Relaxed crystal structures

ScCu3Al2 (P63/mmc), relaxed in r2SCAN:
{"group": "P6_3/mmc", "cell": {"a": 4.14, "c": 11.716}, "sites": [["Sc", "2b", 0, 0, 0.25], ["Cu", "2a", 0, 0, 0], ["Cu", "4f", "1/3", "2/3", 0.1387], ["Al", "4f", "1/3", "2/3", 0.5776]]}

ScCu3Ga2 (P63/mmc), relaxed in r2SCAN:
{"group": "P6_3/mmc", "cell": {"a": 4.132, "c": 11.703}, "sites": [["Sc", "2b", 0, 0, 0.25], ["Cu", "2a", 0, 0, 0], ["Cu", "4f", "1/3", "2/3", 0.1363], ["Ga", "4f", "1/3", "2/3", 0.587]]}

ScAg3In2 (P63/mmc), relaxed in r2SCAN:
{"group": "P6_3/mmc", "cell": {"a": 4.727, "c": 12.364}, "sites": [["Sc", "2b", 0, 0, 0.25], ["Ag", "2a", 0, 0, 0], ["Ag", "4f", "1/3", "2/3", 0.135], ["In", "4f", "1/3", "2/3", 0.6103]]}

YCu3Ga2 (P6/mmm), relaxed in r2SCAN:
{"group": "P6/mmm", "cell": {"a": 5.257, "c": 3.921}, "sites": [["Y", "1a", 0, 0, 0], ["Ga", "2c", "1/3", "2/3", 0], ["Cu", "3g", 0.5, 0, 0.5]]}

ScCu3Ga2 (P-3m1), relaxed in r2SCAN:
{"group": "P-3m1", "cell": {"a": 4.152, "c": 5.85}, "sites": [["Sc", "1a", 0, 0, 0], ["Cu", "1b", 0, 0, 0.5], ["Cu", "2d", "1/3", "2/3", 0.7126], ["Ga", "2d", "1/3", "2/3", 0.2742]]}

ScCu3Al2 (P-3m1), relaxed in r2SCAN:
{"group": "P-3m1", "cell": {"a": 4.186, "c": 5.697}, "sites": [["Sc", "1a", 0, 0, 0], ["Cu", "1b", 0, 0, 0.5], ["Cu", "2d", "1/3", "2/3", 0.7587], ["Al", "2d", "1/3", "2/3", 0.3143]]}

LuAu3In2 (P-3m1), relaxed in r2SCAN:
{"group": "P-3m1", "cell": {"a": 4.724, "c": 6.326}, "sites": [["Lu", "1a", 0, 0, 0], ["Au", "1b", 0, 0, 0.5], ["Au", "2d", "1/3", "2/3", 0.7988], ["In", "2d", "1/3", "2/3", 0.3095]]}

YAg3In2 (P-3m1), relaxed in r2SCAN:
{"group": "P-3m1", "cell": {"a": 4.78, "c": 6.44}, "sites": [["Y", "1a", 0, 0, 0], ["Ag", "1b", 0, 0, 0.5], ["Ag", "2d", "1/3", "2/3", 0.7363], ["In", "2d", "1/3", "2/3", 0.2712]]}

PrAu3In2 (P63/mmc), relaxed in PBEsol:
{"group": "P6_3/mmc", "cell": {"a": 4.731, "c": 13.254}, "sites": [["Pr", "2b", 0, 0, 0.25], ["Au", "2a", 0, 0, 0], ["Au", "4f", "1/3", "2/3", 0.1408], ["In", "4f", "1/3", "2/3", 0.5816]]}

PrAu3In2 (P-3m1), relaxed in PBEsol:
{"group": "P-3m1", "cell": {"a": 4.697, "c": 6.744}, "sites": [["Pr", "1a", 0, 0, 0], ["Au", "1b", 0, 0, 0.5], ["Au", "2d", "1/3", "2/3", 0.7608], ["In", "2d", "1/3", "2/3", 0.3193]]}

TbAu3In2 (P63/mmc), relaxed in r2SCAN:
{"group": "P6_3/mmc", "cell": {"a": 4.692, "c": 13.286}, "sites": [["Tb", "2b", 0, 0, 0.25], ["Au", "2a", 0, 0, 0], ["Au", "4f", "1/3", "2/3", 0.1442], ["In", "4f", "1/3", "2/3", 0.5827]]}

TbAu3In2 (P63/mmc), relaxed in PBEsol:
{"group": "P6_3/mmc", "cell": {"a": 4.668, "c": 13.067}, "sites": [["Tb", "2b", 0, 0, 0.25], ["Au", "2a", 0, 0, 0], ["Au", "4f", "1/3", "2/3", 0.1433], ["In", "4f", "1/3", "2/3", 0.5845]]}

PrAu3Tl2 (P63/mmc), relaxed in PBEsol:
{"group": "P6_3/mmc", "cell": {"a": 4.875, "c": 13.063}, "sites": [["Pr", "2b", 0, 0, 0.25], ["Au", "2a", 0, 0, 0], ["Au", "4f", "1/3", "2/3", 0.1443], ["Tl", "4f", "1/3", "2/3", 0.5847]]}

LaAu3In2 (P63/mmc), relaxed in r2SCAN:
{"group": "P6_3/mmc", "cell": {"a": 4.809, "c": 13.514}, "sites": [["La", "2b", 0, 0, 0.25], ["Au", "2a", 0, 0, 0], ["Au", "4f", "1/3", "2/3", 0.1417], ["In", "4f", "1/3", "2/3", 0.5773]]}
